Relaxed structures from a DFT study of B on Hf's site in HfZrO4 (P21)

They can include metastable forms and reference structures, such as a clean host or a free molecule. Learned potentials proposed many of the starting structures, and made any amorphous part.

A periodic cell (BHf15O64Zr16, charge +2, net moment 1 μB), relaxed in DD-RSH-CAM:
96
Lattice="-0.0046 0 10.5321 10.0993 0 5.2652 -0.0023 10.1551 5.266" pbc="T T T"
O 2.055 0.527 1.705
Zr 1.06 2.641 2.475
O 2.842 3.277 3.318
O 5.261 1.279 3.821
O 0.18 6.379 3.813
O 0.21 1.289 3.865
O 0.177 3.847 4.041
O 2.836 0.758 4.416
O 7.907 0.774 4.534
Hf 3.847 2.549 5.058
Hf 1.195 0.019 5.449
Hf 6.285 0.017 5.414
Hf 1.192 5.107 5.438
B 1.014 9.039 5.567
O 2.085 8.166 5.891
O 2.214 3.322 5.968
O 7.261 3.273 5.998
O 4.868 1.252 6.388
O 4.916 6.331 6.42
O 0.041 8.929 6.637
O 9.715 1.443 6.678
O 4.901 3.787 6.702
O 7.278 5.871 7.131
O 7.148 0.698 7.218
O 2.232 0.788 7.231
O 2.204 5.791 7.192
Zr 6.263 2.526 7.716
Zr 1.166 2.581 7.736
Zr 6.291 7.611 7.692
Zr 1.226 7.556 7.82
Zr 8.954 0.072 8.043
Zr 3.894 5.062 8.029
Zr 8.926 5.132 8.036
Zr 4.004 10.113 8.109
O 7.904 3.335 8.603
O 2.907 8.354 8.579
O 7.994 8.37 8.605
O 2.857 3.271 8.682
O 0.034 1.403 8.95
O 4.895 1.259 9.128
O 0.182 6.362 9.123
O 5.24 6.363 9.055
O 5.264 3.838 9.33
O 0.175 3.86 9.334
O 5.265 8.911 9.276
O 0.195 8.914 9.369
O 7.822 0.837 9.739
O 2.866 5.841 9.791
O 7.906 5.86 9.779
Hf 8.916 2.566 10.349
Hf 3.904 7.58 10.337
Hf 8.898 7.584 10.35
Hf 3.94 2.709 10.416
Hf 6.203 0.016 10.672
Hf 1.182 5.101 10.688
Hf 6.268 5.106 10.687
O 1.793 0.302 10.993
O 7.307 8.401 11.245
O 2.194 3.269 11.274
O 7.248 3.309 11.25
O 2.303 8.44 11.273
O 4.762 1.256 11.717
O 9.927 1.287 11.669
O 4.91 6.35 11.694
O 9.936 6.373 11.744
O 4.893 3.829 11.939
O 9.92 3.836 11.936
O 4.951 8.854 11.889
O 7.223 0.787 12.415
O 7.271 5.839 12.414
O 2.222 5.872 12.415
Zr 6.269 2.575 13.012
Zr 1.243 7.631 13.021
Zr 6.317 7.611 12.997
Zr 3.932 10.069 13.123
Zr 8.913 0.073 13.304
Zr 3.851 5.079 13.318
Zr 8.926 5.091 13.332
O 7.995 8.361 13.832
O 7.86 3.363 13.91
O 2.908 8.436 13.907
O 5.209 6.361 14.333
O 5.295 8.892 14.54
O 5.196 3.823 14.591
O 0.351 8.895 14.858
O 2.85 5.842 15.039
O 7.881 5.896 15.052
Hf 8.976 2.492 15.622
Hf 3.934 7.579 15.568
Hf 8.921 7.634 15.625
Hf 6.264 5.034 15.945
O 7.286 8.457 16.509
O 9.965 6.422 16.974
O 9.956 3.925 17.212
O 4.864 8.867 17.166
O 10.029 8.939 17.327

A periodic cell (BHf15O64Zr16, charge +1), relaxed in DD-RSH-CAM:
96
Lattice="-0.0046 0 10.5321 10.0993 0 5.2652 -0.0023 10.1551 5.266" pbc="T T T"
O 2.099 0.617 1.775
Zr 1.089 2.551 2.421
O 2.841 3.266 3.313
O 5.223 1.268 3.786
O 0.19 6.385 3.824
O 0.194 1.277 3.872
O 0.17 3.838 4.045
O 2.825 0.752 4.438
O 7.881 0.778 4.531
O 2.858 5.816 4.52
Hf 3.839 2.539 5.045
Hf 1.188 0.018 5.44
Hf 6.263 0 5.398
Hf 1.183 5.095 5.436
B 1.104 9.177 5.573
O 2.077 8.139 5.897
O 2.206 3.307 5.965
O 7.252 3.271 5.999
O 4.857 1.244 6.372
O 4.91 6.33 6.427
O 0.047 8.961 6.639
O 9.646 1.447 6.69
O 4.894 3.78 6.709
O 7.276 5.863 7.144
O 7.122 0.678 7.219
O 2.216 0.77 7.249
O 2.19 5.77 7.197
Zr 6.257 2.509 7.715
Zr 1.163 2.576 7.737
Zr 6.285 7.612 7.707
Zr 1.212 7.572 7.793
Zr 8.949 0.064 8.034
Zr 3.883 5.054 8.036
Zr 8.935 5.115 8.046
Zr 3.922 10.126 8.045
O 7.886 3.339 8.608
O 2.897 8.339 8.576
O 8 8.375 8.613
O 2.854 3.254 8.675
O -0.004 1.425 8.937
O 4.897 1.257 9.102
O 5.241 6.35 9.053
O 0.177 6.363 9.126
O 5.251 3.826 9.343
O 0.174 3.865 9.338
O 5.253 8.894 9.274
O 0.185 8.91 9.367
O 7.813 0.838 9.738
O 2.868 5.833 9.796
O 7.922 5.875 9.789
Hf 8.921 2.564 10.342
Hf 3.9 7.582 10.329
Hf 3.927 2.685 10.416
Hf 8.947 7.626 10.359
Hf 6.208 0.006 10.668
Hf 1.18 5.103 10.699
Hf 6.282 5.1 10.678
O 1.812 0.333 10.931
O 7.319 8.399 11.247
O 2.208 3.307 11.267
O 7.255 3.308 11.251
O 2.295 8.436 11.27
O 4.801 1.254 11.688
O 9.929 1.286 11.665
O 4.916 6.343 11.682
O 9.923 6.375 11.75
O 4.89 3.816 11.941
O 9.919 3.835 11.945
O 4.943 8.846 11.887
O 7.233 0.781 12.411
O 7.259 5.827 12.425
O 2.223 5.885 12.424
Zr 6.263 2.563 13.01
Zr 1.239 7.646 13.028
Zr 6.306 7.602 12.993
Zr 3.925 10.064 13.124
Zr 8.914 0.072 13.307
Zr 3.846 5.068 13.317
Zr 8.923 5.09 13.337
O 7.984 8.345 13.841
O 7.853 3.365 13.909
O 2.921 8.412 13.897
O 5.205 6.356 14.333
O 5.287 8.888 14.543
O 5.196 3.816 14.598
O 0.383 8.927 14.849
O 7.88 5.883 15.067
Hf 8.959 2.498 15.618
Hf 3.915 7.578 15.579
Hf 8.925 7.626 15.628
Hf 6.254 5.032 15.953
O 7.282 8.444 16.514
O 9.957 6.414 16.988
O 9.969 3.904 17.211
O 4.863 8.863 17.166
O 10.014 8.933 17.314

A periodic cell (BHf15O64Zr16, charge -1), relaxed in DD-RSH-CAM:
96
Lattice="-0.0046 0 10.5321 10.0993 0 5.2652 -0.0023 10.1551 5.266" pbc="T T T"
O 2.247 0.636 1.762
Zr 1.108 2.518 2.409
O 2.826 3.257 3.341
O 0.211 1.245 3.837
O 0.174 6.306 3.839
O 5.238 1.259 3.85
O 0.152 3.781 4.064
O 2.838 0.76 4.509
O 2.824 5.839 4.531
O 7.864 0.743 4.565
Hf 3.849 2.535 5.094
Hf 1.162 0 5.411
Hf 1.163 5.059 5.417
O 2.342 8.712 5.943
O 2.221 3.331 6.005
O 7.246 3.26 5.991
O 4.836 1.257 6.447
O 4.896 6.315 6.41
O 9.742 1.388 6.631
O 4.882 3.789 6.715
O 2.232 5.942 7.11
O 2.174 0.729 7.221
O 7.155 0.693 7.213
O 7.243 5.808 7.164
Zr 6.216 2.502 7.739
Zr 6.245 7.577 7.737
Zr 1.116 7.667 7.717
Zr 1.139 2.53 7.75
Zr 8.945 0.01 7.986
Zr 3.831 5.057 8.034
Zr 8.901 5.078 8.076
Zr 3.937 10.107 8.144
O 2.843 3.239 8.643
O 7.877 3.295 8.618
O 2.822 8.37 8.622
O 7.813 8.389 8.65
O 5.121 1.259 9.104
O 5.173 6.328 9.057
O 0.155 6.388 9.074
O 0.164 8.904 9.306
O 5.205 3.804 9.354
O 0.156 3.854 9.35
O 5.166 8.873 9.383
O 7.872 0.775 9.785
O 2.816 5.81 9.783
O 7.877 5.856 9.796
O 2.842 0.595 10.014
Hf 8.901 2.513 10.348
Hf 3.876 2.552 10.399
Hf 3.82 7.573 10.368
Hf 8.963 7.676 10.354
Hf 1.151 5.09 10.714
Hf 6.24 5.074 10.682
Hf 6.226 10.134 10.728
O 2.194 3.291 11.258
O 7.253 3.302 11.252
O 2.191 8.385 11.253
O 7.228 8.358 11.252
O 4.878 1.259 11.739
O 9.955 1.288 11.661
O 4.87 6.326 11.684
O 9.948 6.336 11.694
O 4.869 3.788 11.961
O 9.922 3.815 11.968
O 9.827 8.788 11.998
O 4.858 8.871 11.994
O 7.251 0.77 12.427
O 2.185 5.826 12.426
O 7.232 5.817 12.434
Zr 6.249 2.529 13.004
Zr 6.246 7.608 12.992
Zr 1.124 7.663 13.018
Zr 3.819 5.054 13.31
Zr 8.899 5.079 13.332
Zr 3.823 10.09 13.327
O 7.85 3.347 13.903
O 2.881 8.293 13.86
O 7.866 8.357 13.906
O 10.08 1.398 14.22
O 5.187 6.337 14.331
O 0.094 8.81 14.436
O 5.18 3.803 14.614
O 5.214 8.872 14.633
O 7.882 5.848 15.075
Hf 8.938 2.464 15.628
Hf 3.898 7.568 15.593
Hf 8.902 7.639 15.609
Hf 6.25 5.023 15.954
Hf 6.242 10.141 15.979
B 2.373 10.079 16.367
O 7.253 8.378 16.527
O 9.91 6.388 16.99
O 9.898 8.92 17.146
O 9.955 3.872 17.236
O 4.916 8.868 17.27
Zr 8.937 10.132 18.613

A periodic cell (BHf15O64Zr16, net moment 1 μB), relaxed in DD-RSH-CAM:
96
Lattice="-0.0046 0 10.5321 10.0993 0 5.2652 -0.0023 10.1551 5.266" pbc="T T T"
O 2.251 0.642 1.765
Zr 1.106 2.514 2.408
O 2.823 3.261 3.341
O 0.209 1.25 3.844
O 0.17 6.345 3.829
O 5.229 1.267 3.856
O 0.152 3.797 4.055
O 2.839 0.75 4.514
O 7.843 0.739 4.541
O 2.822 5.841 4.521
Hf 3.84 2.534 5.09
Hf 1.166 5.052 5.413
Hf 6.207 0.006 5.467
O 2.32 8.718 5.932
O 2.215 3.329 6.005
O 7.243 3.255 5.992
O 4.924 6.334 6.418
O 4.826 1.269 6.458
O 9.743 1.372 6.629
O 4.884 3.8 6.711
O 2.252 5.964 7.09
O 2.166 0.734 7.211
O 7.156 0.697 7.205
O 7.262 5.824 7.159
Zr 1.131 2.529 7.746
Zr 6.219 2.51 7.744
Zr 6.275 7.585 7.724
Zr 1.126 7.657 7.731
Zr 8.938 0.011 8.005
Zr 3.837 5.061 8.035
Zr 8.921 5.088 8.065
Zr 3.944 10.114 8.139
O 2.83 3.248 8.639
O 7.877 3.308 8.618
O 7.977 8.331 8.63
O 2.841 8.373 8.613
O 5.118 1.253 9.105
O 5.194 6.332 9.054
O 0.158 6.37 9.063
O 0.148 3.83 9.343
O 5.199 3.802 9.35
O 0.155 8.896 9.326
O 5.221 8.87 9.352
O 7.857 0.788 9.781
O 2.826 5.813 9.773
O 7.878 5.836 9.811
O 2.83 0.603 10.005
Hf 8.893 2.527 10.341
Hf 3.848 7.571 10.347
Hf 3.865 2.552 10.393
Hf 8.879 7.602 10.456
Hf 1.155 5.067 10.682
Hf 6.225 5.065 10.686
Hf 1.157 10.148 10.683
O 2.205 8.365 11.233
O 7.189 8.354 11.246
O 2.189 3.286 11.253
O 7.243 3.304 11.259
O 4.866 1.263 11.735
O 9.919 1.268 11.662
O 4.866 6.328 11.692
O 9.951 6.306 11.709
O 4.862 3.794 11.957
O 9.916 3.801 11.96
O 9.81 8.76 12.015
O 4.84 8.877 11.984
O 7.221 0.777 12.425
O 2.188 5.821 12.409
O 7.248 5.846 12.421
Zr 1.19 7.588 12.949
Zr 6.227 2.547 13.007
Zr 6.221 7.609 13.007
Zr 8.884 0.044 13.285
Zr 3.827 5.048 13.316
Zr 8.891 5.063 13.328
Zr 3.816 10.098 13.319
O 7.841 3.339 13.902
O 2.844 8.308 13.87
O 7.848 8.362 13.913
O 10.077 1.371 14.214
O 5.181 6.336 14.338
O 0.054 8.841 14.512
O 5.177 3.808 14.606
O 5.195 8.867 14.63
O 7.88 5.85 15.069
Hf 8.929 2.449 15.631
Hf 3.891 7.563 15.608
Hf 8.9 7.626 15.609
Hf 6.257 5.019 15.956
Hf 6.221 10.149 15.96
B 2.371 10.086 16.368
O 7.278 8.409 16.548
O 9.926 6.368 16.96
O 9.952 3.863 17.229
O 9.94 8.901 17.21
O 4.917 8.868 17.259
